Relaxed structures from a DFT study of these cases:
- I in place of one Nb atom 0.7 Å below the Si-terminated NbSi2(10-12) surface
- I in place of one Nb atom 1.2 Å below the Si-terminated NbSi2(10-12) surface
- I in place of one Nb atom 4.1 Å below the Si-terminated NbSi2(10-12) surface

They can include metastable forms, forms that only their symmetry keeps from distorting, and reference structures, such as a clean host or a free molecule. Many lattices were held, and may come from another functional. Learned potentials proposed many of the starting structures, and made any amorphous part.

A slab (1 I, 23 Nb and 52 Si atoms), relaxed in rev-vdW-DF2 with the first 24 atoms held:
76
Lattice="9.6135 0 0 0 10.6258 0 0 0 23.9" pbc="T T F"
Si 1.15 6.619 5.537
Si 5.957 6.619 5.537
Si 3.553 10.208 5.5
Si 8.36 10.208 5.5
Si 2.403 2.51 5.987
Si 7.21 2.51 5.987
Si 3.657 5.579 6.362
Si 8.464 5.579 6.362
Nb 1.202 9.098 6.381
Nb 6.008 9.098 6.381
Nb 0 1.47 6.812
Nb 4.807 1.47 6.812
Nb 1.202 4.468 7.243
Nb 6.008 4.468 7.243
Si 3.657 7.987 7.262
Si 8.464 7.987 7.262
Si 2.403 0.43 7.637
Si 7.21 0.43 7.637
Si 3.553 3.358 8.124
Si 8.36 3.358 8.124
Si 1.15 6.947 8.087
Si 5.957 6.947 8.087
Si 0 9.874 8.573
Si 4.807 9.874 8.573
Si 1.255 2.302 8.919
Si 6.064 2.304 8.919
Nb 3.596 5.839 8.991
Nb 8.399 5.841 8.974
Nb 2.395 8.83 9.415
Nb 7.204 8.819 9.415
Nb 3.601 1.193 9.835
Nb 8.414 1.199 9.834
Si 1.253 4.713 9.827
Si 6.056 4.725 9.819
Si -0.001 7.81 10.242
Si 4.808 7.809 10.266
Si 8.355 3.692 10.639
Si 1.131 0.085 10.711
Si 5.945 0.073 10.704
Si 3.534 3.701 10.677
Si 2.345 6.635 11.146
Si 7.175 6.657 11.15
Nb 1.223 2.587 11.525
Nb 6.01 2.585 11.525
Si 3.633 9.671 11.576
Si 8.453 9.69 11.55
Nb 4.807 5.594 11.936
Nb 9.587 5.588 11.949
Si 3.658 1.482 12.44
Si 8.485 1.485 12.431
Nb 1.175 8.581 12.496
Nb 5.944 8.574 12.561
Si 7.225 4.518 12.771
Si 2.486 4.521 12.971
Si 5.969 0.501 13.194
Si 1.184 0.481 13.266
Si 8.312 7.459 13.329
Si 3.387 7.364 13.36
Si 0.013 3.431 13.604
Si 4.749 3.472 13.635
Si 1.177 6.355 14.136
Nb 3.579 9.975 14.122
Nb 8.392 9.953 14.096
Si 6.126 6.358 14.156
Nb 7.248 2.327 14.543
Nb 2.465 2.366 14.578
Nb 8.437 5.306 14.939
Si 1.237 9.339 15.221
Si 6.072 9.726 15.239
Si 4.904 1.321 15.306
Si 4.686 7.844 15.343
Si 0.057 1.107 15.364
Si 6.026 4.312 15.549
Si 9.14 7.74 15.628
Si 0.281 3.371 15.948
I 3.511 4.231 16.661

A slab (1 I, 23 Nb and 52 Si atoms), relaxed in rev-vdW-DF2 with the first 24 atoms held:
76
Lattice="9.6135 0 0 0 10.6258 0 0 0 23.9" pbc="T T F"
Si 1.15 6.619 5.537
Si 5.957 6.619 5.537
Si 3.553 10.208 5.5
Si 8.36 10.208 5.5
Si 2.403 2.51 5.987
Si 7.21 2.51 5.987
Si 3.657 5.579 6.362
Si 8.464 5.579 6.362
Nb 1.202 9.098 6.381
Nb 6.008 9.098 6.381
Nb 0 1.47 6.812
Nb 4.807 1.47 6.812
Nb 1.202 4.468 7.243
Nb 6.008 4.468 7.243
Si 3.657 7.987 7.262
Si 8.464 7.987 7.262
Si 2.403 0.43 7.637
Si 7.21 0.43 7.637
Si 3.553 3.358 8.124
Si 8.36 3.358 8.124
Si 1.15 6.947 8.087
Si 5.957 6.947 8.087
Si 0 9.874 8.573
Si 4.807 9.874 8.573
Si 1.252 2.302 8.918
Si 6.056 2.305 8.93
Nb 3.593 5.835 8.973
Nb 8.399 5.833 8.979
Nb 2.395 8.819 9.414
Nb 7.198 8.826 9.413
Nb 3.601 1.197 9.849
Nb 8.41 1.2 9.832
Si 1.246 4.72 9.819
Si 6.047 4.722 9.824
Si 4.797 7.792 10.226
Si 9.607 7.801 10.222
Si 1.138 0.088 10.716
Si 5.93 0.09 10.698
Si 3.543 3.682 10.709
Si 8.349 3.689 10.677
Si 7.181 6.621 11.15
Si 2.386 6.608 11.164
Nb 1.188 2.584 11.494
Nb 5.977 2.585 11.557
Si 3.664 9.7 11.574
Si 8.479 9.691 11.568
Nb 4.82 5.582 11.982
Nb 9.612 5.601 11.95
Si 8.465 1.483 12.409
Nb 1.19 8.58 12.408
Nb 6 8.568 12.418
Si 3.514 1.519 12.548
Si 2.379 4.542 12.823
Si 7.219 4.532 12.799
Si 5.981 0.426 13.209
Si 1.344 0.482 13.305
Si 3.549 7.46 13.275
Si 8.337 7.462 13.262
Si 0.103 3.314 13.773
Si 4.781 3.323 13.774
Nb 8.341 9.931 14.147
Si 1.235 6.507 14.182
Nb 3.634 9.921 14.167
Si 6.013 6.449 14.28
Nb 7.273 2.319 14.492
Nb 8.509 5.293 14.909
Nb 3.611 5.294 14.979
Si 1.201 9.072 15.025
Si 6.037 8.978 15.066
Si 0.072 1.254 15.178
Si 5.389 0.825 15.487
Si 6.152 4.373 15.6
Si 1.208 4.624 15.724
Si 4.008 7.716 15.672
Si 8.761 7.749 15.655
I 4.521 4.284 17.597

A slab (1 I, 23 Nb and 52 Si atoms), relaxed in rev-vdW-DF2 with the first 24 atoms held:
76
Lattice="9.6135 0 0 0 10.6258 0 0 0 23.9" pbc="T T F"
Si 1.15 6.619 5.537
Si 5.957 6.619 5.537
Si 3.553 10.208 5.5
Si 8.36 10.208 5.5
Si 2.403 2.51 5.987
Si 7.21 2.51 5.987
Si 3.657 5.579 6.362
Si 8.464 5.579 6.362
Nb 1.202 9.098 6.381
Nb 6.008 9.098 6.381
Nb 0 1.47 6.812
Nb 4.807 1.47 6.812
Nb 1.202 4.468 7.243
Nb 6.008 4.468 7.243
Si 3.657 7.987 7.262
Si 8.464 7.987 7.262
Si 2.403 0.43 7.637
Si 7.21 0.43 7.637
Si 3.553 3.358 8.124
Si 8.36 3.358 8.124
Si 1.15 6.947 8.087
Si 5.957 6.947 8.087
Si 0 9.874 8.573
Si 4.807 9.874 8.573
Si 1.255 2.306 8.92
Si 6.057 2.304 8.932
Nb 3.599 5.835 8.97
Nb 8.398 5.835 8.974
Nb 2.398 8.819 9.417
Nb 7.197 8.829 9.412
Nb 8.412 1.201 9.834
Si 1.248 4.72 9.817
Si 6.055 4.721 9.823
Nb 3.598 1.197 9.859
Si 4.797 7.802 10.231
Si 9.598 7.8 10.207
Si 1.136 0.087 10.703
Si 5.929 0.084 10.708
Si 3.542 3.684 10.704
Si 8.359 3.695 10.679
Si 7.177 6.631 11.147
Si 2.399 6.6 11.161
Nb 1.189 2.574 11.5
Nb 6 2.583 11.569
Si 3.657 9.702 11.596
Si 8.461 9.697 11.57
Nb 0.001 5.612 11.941
Nb 4.819 5.593 11.961
Si 8.461 1.482 12.426
Nb 1.178 8.556 12.383
Nb 5.986 8.584 12.436
Si 3.512 1.526 12.547
Si 2.384 4.553 12.816
Si 7.219 4.561 12.785
Si 1.261 0.417 13.246
Si 5.906 0.462 13.232
Si 8.348 7.463 13.241
Si 3.543 7.455 13.303
Si 4.833 3.391 13.739
Si 0.121 3.32 13.809
Si 1.199 6.465 14.192
Nb 3.566 9.938 14.229
Nb 8.371 9.929 14.163
Si 6.009 6.387 14.264
Nb 7.269 2.386 14.511
Nb 8.448 5.278 14.916
Nb 3.608 5.312 14.957
Si 1.132 8.854 14.97
Si 6.044 8.857 15.09
Si 0.064 1.292 15.19
Si 5.807 0.583 15.601
Si 5.97 4.377 15.739
Si 3.95 7.7 15.728
Si 8.505 7.726 15.672
Si 1.221 4.646 15.763
I 2.631 1.105 16.355

A slab (1 I, 23 Nb and 52 Si atoms), relaxed in rev-vdW-DF2 with the first 24 atoms held:
76
Lattice="9.6135 0 0 0 10.6258 0 0 0 23.9" pbc="T T F"
Si 1.15 6.619 5.537
Si 5.957 6.619 5.537
Si 3.553 10.208 5.5
Si 8.36 10.208 5.5
Si 2.403 2.51 5.987
Si 7.21 2.51 5.987
Si 3.657 5.579 6.362
Si 8.464 5.579 6.362
Nb 1.202 9.098 6.381
Nb 6.008 9.098 6.381
Nb 0 1.47 6.812
Nb 4.807 1.47 6.812
Nb 1.202 4.468 7.243
Nb 6.008 4.468 7.243
Si 3.657 7.987 7.262
Si 8.464 7.987 7.262
Si 2.403 0.43 7.637
Si 7.21 0.43 7.637
Si 3.553 3.358 8.124
Si 8.36 3.358 8.124
Si 1.15 6.947 8.087
Si 5.957 6.947 8.087
Si 0 9.874 8.573
Si 4.807 9.874 8.573
Si 1.249 2.292 8.93
Si 6.057 2.308 8.923
Nb 3.588 5.842 8.983
Nb 8.398 5.84 8.979
Nb 2.399 8.828 9.39
Nb 7.216 8.816 9.436
Nb 3.607 1.2 9.842
Si 1.254 4.722 9.824
Si 6.046 4.726 9.805
Nb 8.407 1.188 9.856
Si 0.067 7.781 10.325
Si 4.791 7.822 10.253
Si 8.352 3.684 10.641
Si 1.138 0.059 10.712
Si 5.937 0.066 10.709
Si 3.531 3.689 10.655
Si 2.28 6.759 11.124
Si 7.173 6.658 11.155
Nb 5.978 2.586 11.537
Nb 1.201 2.555 11.551
Si 3.633 9.686 11.584
Si 8.468 9.697 11.592
Nb 4.75 5.622 11.909
Nb 9.591 5.568 11.971
Si 3.611 1.477 12.467
Si 8.422 1.464 12.454
Nb 5.961 8.57 12.531
Si 7.186 4.517 12.731
Si 2.405 4.532 12.776
Si 1.22 0.362 13.23
Si 5.908 0.498 13.183
Si 3.421 7.5 13.25
Si 8.47 7.551 13.158
Si 9.552 3.379 13.611
Si 4.764 3.358 13.767
Si 5.982 6.219 14.061
Si 1.198 6.25 14.223
Nb 8.348 9.932 14.164
Nb 3.563 9.952 14.168
Nb 7.188 2.36 14.54
Nb 2.329 2.389 14.565
Nb 8.323 5.299 14.89
Nb 3.658 5.351 14.895
Si 0.141 1.073 15.329
Si 6.002 9.922 15.267
Si 4.755 1.465 15.384
Si 7.313 7.744 15.352
Si 4.669 7.794 15.449
I 1.144 8.738 15.557
Si 5.941 4.376 15.731
Si 9.427 3.23 16.005
Si 1.523 4.785 16.117

A slab (1 I, 23 Nb and 52 Si atoms), relaxed in rev-vdW-DF2 with the first 24 atoms held:
76
Lattice="9.6135 0 0 0 10.6258 0 0 0 23.9" pbc="T T F"
Si 1.15 6.619 5.537
Si 5.957 6.619 5.537
Si 3.553 10.208 5.5
Si 8.36 10.208 5.5
Si 2.403 2.51 5.987
Si 7.21 2.51 5.987
Si 3.657 5.579 6.362
Si 8.464 5.579 6.362
Nb 1.202 9.098 6.381
Nb 6.008 9.098 6.381
Nb 0 1.47 6.812
Nb 4.807 1.47 6.812
Nb 1.202 4.468 7.243
Nb 6.008 4.468 7.243
Si 3.657 7.987 7.262
Si 8.464 7.987 7.262
Si 2.403 0.43 7.637
Si 7.21 0.43 7.637
Si 3.553 3.358 8.124
Si 8.36 3.358 8.124
Si 1.15 6.947 8.087
Si 5.957 6.947 8.087
Si 0 9.874 8.573
Si 4.807 9.874 8.573
Si 1.248 2.291 8.934
Si 6.052 2.308 8.926
Nb 3.591 5.841 8.98
Nb 8.4 5.84 8.979
Nb 2.398 8.826 9.398
Nb 7.218 8.817 9.442
Nb 3.606 1.198 9.841
Nb 8.405 1.191 9.848
Si 1.256 4.722 9.822
Si 6.05 4.723 9.808
Si 0.065 7.787 10.33
Si 4.793 7.818 10.251
Si 8.352 3.685 10.647
Si 1.141 0.066 10.714
Si 5.939 0.067 10.712
Si 3.529 3.685 10.655
Si 2.285 6.742 11.114
Si 7.176 6.651 11.16
Nb 5.99 2.59 11.548
Nb 1.184 2.563 11.552
Si 3.636 9.67 11.595
Si 8.459 9.72 11.6
Nb 4.753 5.617 11.899
Nb 9.591 5.572 11.955
Si 8.436 1.478 12.443
Si 3.622 1.459 12.454
Nb 5.979 8.567 12.514
Si 7.217 4.533 12.743
Si 2.411 4.528 12.75
Si 8.475 7.563 13.141
Si 1.215 0.356 13.242
Si 5.882 0.503 13.181
Si 3.42 7.482 13.268
Si 4.778 3.354 13.766
Si 9.599 3.376 13.78
Si 5.909 6.193 14.081
Si 1.253 6.265 14.163
Nb 3.538 9.943 14.201
Nb 8.346 9.949 14.186
Nb 2.372 2.377 14.527
Nb 7.191 2.362 14.511
Nb 3.596 5.295 14.912
Nb 8.348 5.304 14.907
Si 0.053 1.364 15.205
Si 5.96 9.939 15.239
Si 7.25 7.737 15.272
Si 4.818 1.58 15.541
Si 4.585 7.775 15.491
I 1.062 8.737 15.559
Si 1.087 4.399 15.746
Si 5.971 4.376 15.757
Si 2.819 0.687 16.491

A slab (1 I, 23 Nb and 52 Si atoms), relaxed in rev-vdW-DF2 with the first 24 atoms held:
76
Lattice="9.6135 0 0 0 10.6258 0 0 0 23.9" pbc="T T F"
Si 1.15 6.619 5.537
Si 5.957 6.619 5.537
Si 3.553 10.208 5.5
Si 8.36 10.208 5.5
Si 2.403 2.51 5.987
Si 7.21 2.51 5.987
Si 3.657 5.579 6.362
Si 8.464 5.579 6.362
Nb 1.202 9.098 6.381
Nb 6.008 9.098 6.381
Nb 0 1.47 6.812
Nb 4.807 1.47 6.812
Nb 1.202 4.468 7.243
Nb 6.008 4.468 7.243
Si 3.657 7.987 7.262
Si 8.464 7.987 7.262
Si 2.403 0.43 7.637
Si 7.21 0.43 7.637
Si 3.553 3.358 8.124
Si 8.36 3.358 8.124
Si 1.15 6.947 8.087
Si 5.957 6.947 8.087
Si 0 9.874 8.573
Si 4.807 9.874 8.573
Si 1.244 2.286 8.942
Si 6.057 2.307 8.924
Nb 3.589 5.838 8.975
Nb 8.399 5.84 8.977
Nb 2.4 8.827 9.394
Nb 7.213 8.817 9.436
Nb 3.605 1.2 9.84
Nb 8.413 1.19 9.841
Si 1.255 4.719 9.82
Si 6.048 4.721 9.812
Si 0.072 7.778 10.318
Si 4.787 7.821 10.251
Si 1.145 0.055 10.739
Si 5.93 0.073 10.721
Si 3.523 3.69 10.658
Si 8.349 3.689 10.654
Si 2.291 6.743 11.12
Si 7.174 6.655 11.161
Nb 5.977 2.598 11.53
Nb 1.182 2.559 11.564
Si 3.631 9.682 11.595
Si 8.476 9.711 11.57
Nb 4.754 5.618 11.916
Nb 9.605 5.577 11.956
Si 3.624 1.467 12.449
Si 8.428 1.473 12.435
Nb 5.984 8.585 12.499
Si 7.2 4.56 12.734
Si 2.388 4.514 12.775
Si 8.501 7.556 13.128
Si 5.942 0.469 13.215
Si 1.149 0.405 13.288
Si 3.479 7.484 13.279
Si 9.596 3.336 13.792
Si 4.752 3.37 13.763
Si 5.898 6.237 14.116
Nb 8.337 9.945 14.143
Si 1.213 6.262 14.208
Nb 3.561 9.931 14.189
Nb 2.369 2.355 14.542
Nb 7.164 2.404 14.463
Nb 3.586 5.299 14.921
Nb 8.339 5.275 14.918
Si 4.833 1.36 15.289
Si 9.521 1.366 15.349
Si 7.403 7.667 15.31
Si 5.955 9.622 15.341
I 1.124 8.8 15.525
Si 4.453 7.713 15.609
Si 1.074 4.378 15.762
Si 5.946 4.378 15.75
Si 7.387 0.638 16.501

A slab (1 I, 23 Nb and 52 Si atoms), relaxed in rev-vdW-DF2 with the first 24 atoms held:
76
Lattice="9.6135 0 0 0 10.6258 0 0 0 23.9" pbc="T T F"
Si 1.15 6.619 5.537
Si 5.957 6.619 5.537
Si 3.553 10.208 5.5
Si 8.36 10.208 5.5
Si 2.403 2.51 5.987
Si 7.21 2.51 5.987
Si 3.657 5.579 6.362
Si 8.464 5.579 6.362
Nb 1.202 9.098 6.381
Nb 6.008 9.098 6.381
Nb 0 1.47 6.812
Nb 4.807 1.47 6.812
Nb 1.202 4.468 7.243
Nb 6.008 4.468 7.243
Si 3.657 7.987 7.262
Si 8.464 7.987 7.262
Si 2.403 0.43 7.637
Si 7.21 0.43 7.637
Si 3.553 3.358 8.124
Si 8.36 3.358 8.124
Si 1.15 6.947 8.087
Si 5.957 6.947 8.087
Si 0 9.874 8.573
Si 4.807 9.874 8.573
Si 1.252 2.294 8.943
Si 6.059 2.31 8.931
Nb 3.595 5.828 8.976
Nb 8.398 5.831 8.967
Nb 2.407 8.815 9.389
Nb 7.202 8.823 9.414
Nb 3.605 1.206 9.834
Si 1.232 4.725 9.837
Si 6.044 4.714 9.818
Nb 8.411 1.2 9.85
Si 4.787 7.811 10.212
Si 0.046 7.783 10.28
Si 1.145 0.057 10.704
Si 5.934 0.095 10.732
Si 3.534 3.695 10.68
Si 8.353 3.712 10.704
Si 7.173 6.622 11.114
Si 2.335 6.705 11.083
Si 8.456 9.725 11.549
Nb 1.194 2.598 11.583
Nb 5.992 2.593 11.553
Si 3.626 9.698 11.566
Nb 4.779 5.597 11.96
Nb 9.595 5.644 12.024
Si 3.666 1.467 12.437
Si 8.422 1.478 12.447
Nb 5.991 8.577 12.407
Si 2.383 4.577 12.814
Si 7.141 4.568 12.809
Si 1.119 0.506 13.16
Si 5.998 0.388 13.336
Si 3.737 7.455 13.324
Si 7.988 7.292 13.382
I 0.951 8.2 13.383
Si 4.76 3.331 13.792
Si 9.586 3.372 13.756
Nb 8.394 9.884 14.185
Nb 3.624 9.962 14.198
Si 5.899 6.461 14.448
Nb 2.392 2.308 14.548
Nb 7.177 2.357 14.518
Si 1.108 5.904 14.6
Nb 8.296 5.233 15.031
Nb 3.579 5.289 14.981
Si 5.977 8.955 15.087
Si 4.892 1.329 15.328
Si 1.334 10.452 15.45
Si 9.469 1.631 15.57
Si 3.838 7.736 15.732
Si 5.887 4.318 15.755
Si 8.138 7.725 15.795
Si 0.967 3.939 16.017

A slab (1 I, 23 Nb and 52 Si atoms), relaxed in rev-vdW-DF2 with the first 24 atoms held:
76
Lattice="9.6135 0 0 0 10.6258 0 0 0 23.9" pbc="T T F"
Si 1.15 6.619 5.537
Si 5.957 6.619 5.537
Si 3.553 10.208 5.5
Si 8.36 10.208 5.5
Si 2.403 2.51 5.987
Si 7.21 2.51 5.987
Si 3.657 5.579 6.362
Si 8.464 5.579 6.362
Nb 1.202 9.098 6.381
Nb 6.008 9.098 6.381
Nb 0 1.47 6.812
Nb 4.807 1.47 6.812
Nb 1.202 4.468 7.243
Nb 6.008 4.468 7.243
Si 3.657 7.987 7.262
Si 8.464 7.987 7.262
Si 2.403 0.43 7.637
Si 7.21 0.43 7.637
Si 3.553 3.358 8.124
Si 8.36 3.358 8.124
Si 1.15 6.947 8.087
Si 5.957 6.947 8.087
Si 0 9.874 8.573
Si 4.807 9.874 8.573
Si 1.197 2.261 8.915
Si 6.076 2.305 8.926
Nb 3.592 5.836 8.989
Nb 8.407 5.851 8.98
Nb 2.42 8.813 9.417
Nb 7.215 8.812 9.436
Nb 8.401 1.19 9.836
Si 6.125 4.732 9.845
Si 1.207 4.787 9.82
Nb 3.62 1.19 9.887
Si 0.019 7.795 10.243
Si 4.823 7.805 10.234
Si 3.823 3.755 10.582
Si 1.051 10.568 10.645
Si 8.394 3.716 10.698
Si 5.974 0.078 10.751
Si 7.218 6.628 11.183
Si 2.408 6.66 11.161
Nb 6.045 2.601 11.573
Si 3.663 9.653 11.609
Si 8.457 9.676 11.614
I 1.742 2.228 11.858
Nb 4.829 5.627 12.012
Nb 0.037 5.654 12.017
Si 8.319 1.442 12.417
Nb 6.013 8.552 12.439
Nb 1.206 8.608 12.457
Si 4.12 1.285 12.653
Si 7.243 4.589 12.838
Si 2.397 4.769 12.902
Si 3.562 7.472 13.331
Si 8.372 7.473 13.338
Si 6.146 0.293 13.585
Si 4.881 3.411 13.839
Si 1.313 0.143 13.932
Si 0.059 3.543 13.864
Nb 3.702 9.907 14.249
Nb 8.488 9.933 14.189
Si 6.025 6.468 14.339
Si 1.195 6.476 14.38
Nb 2.478 2.396 14.496
Nb 7.288 2.408 14.528
Nb 3.649 5.317 15.037
Nb 8.424 5.362 15.036
Si 6.103 8.848 15.109
Si 1.293 8.758 15.227
Si 0.057 1.554 15.342
Si 4.908 1.443 15.409
Si 1.229 4.444 15.827
Si 6.036 4.403 15.771
Si 3.912 7.726 15.758
Si 8.617 7.785 15.775

A slab (1 I, 23 Nb and 52 Si atoms), relaxed in rev-vdW-DF2 with the first 24 atoms held:
76
Lattice="9.6135 0 0 0 10.6258 0 0 0 23.9" pbc="T T F"
Si 1.15 6.619 5.537
Si 5.957 6.619 5.537
Si 3.553 10.208 5.5
Si 8.36 10.208 5.5
Si 2.403 2.51 5.987
Si 7.21 2.51 5.987
Si 3.657 5.579 6.362
Si 8.464 5.579 6.362
Nb 1.202 9.098 6.381
Nb 6.008 9.098 6.381
Nb 0 1.47 6.812
Nb 4.807 1.47 6.812
Nb 1.202 4.468 7.243
Nb 6.008 4.468 7.243
Si 3.657 7.987 7.262
Si 8.464 7.987 7.262
Si 2.403 0.43 7.637
Si 7.21 0.43 7.637
Si 3.553 3.358 8.124
Si 8.36 3.358 8.124
Si 1.15 6.947 8.087
Si 5.957 6.947 8.087
Si 0 9.874 8.573
Si 4.807 9.874 8.573
Si 6.047 2.301 8.94
Nb 3.597 5.828 8.976
Nb 8.397 5.837 8.97
Si 1.202 2.253 9.069
Nb 2.395 8.822 9.409
Nb 7.2 8.817 9.418
Nb 3.619 1.175 9.849
Nb 8.37 1.183 9.828
Si 1.271 4.7 9.809
Si 6.022 4.71 9.824
Si 0.008 7.791 10.214
Si 4.797 7.804 10.22
Si 8.229 3.736 10.599
Si 5.935 0.074 10.745
Si 1.182 0.167 10.665
Si 3.519 3.688 10.659
Si 2.38 6.661 11.118
Si 7.188 6.613 11.152
Nb 5.984 2.589 11.59
Si 3.633 9.687 11.582
Si 8.489 9.667 11.55
Nb 0.004 5.605 11.968
Nb 4.831 5.593 11.987
I 0.825 2.836 12.431
Nb 5.989 8.538 12.424
Nb 1.183 8.606 12.417
Si 8.165 1.313 12.456
Si 3.717 1.413 12.515
Si 7.241 4.51 12.873
Si 2.505 4.835 12.864
Si 8.339 7.433 13.279
Si 3.548 7.459 13.288
Si 5.936 0.347 13.417
Si 1.221 0.197 13.743
Si 4.774 3.33 13.841
Nb 8.372 9.882 14.145
Nb 3.61 9.883 14.203
Si 1.113 6.407 14.27
Si 6.013 6.456 14.31
Nb 7.177 2.32 14.602
Nb 2.405 2.276 14.679
Nb 3.633 5.319 15.032
Nb 8.389 5.338 15.038
Si 9.57 3.154 15.117
Si 1.296 8.731 15.107
Si 6.038 8.876 15.069
Si 4.85 1.356 15.392
Si 0.007 0.943 15.71
Si 5.973 4.402 15.731
Si 3.921 7.735 15.709
Si 8.689 7.767 15.714
Si 1.352 4.72 16.047
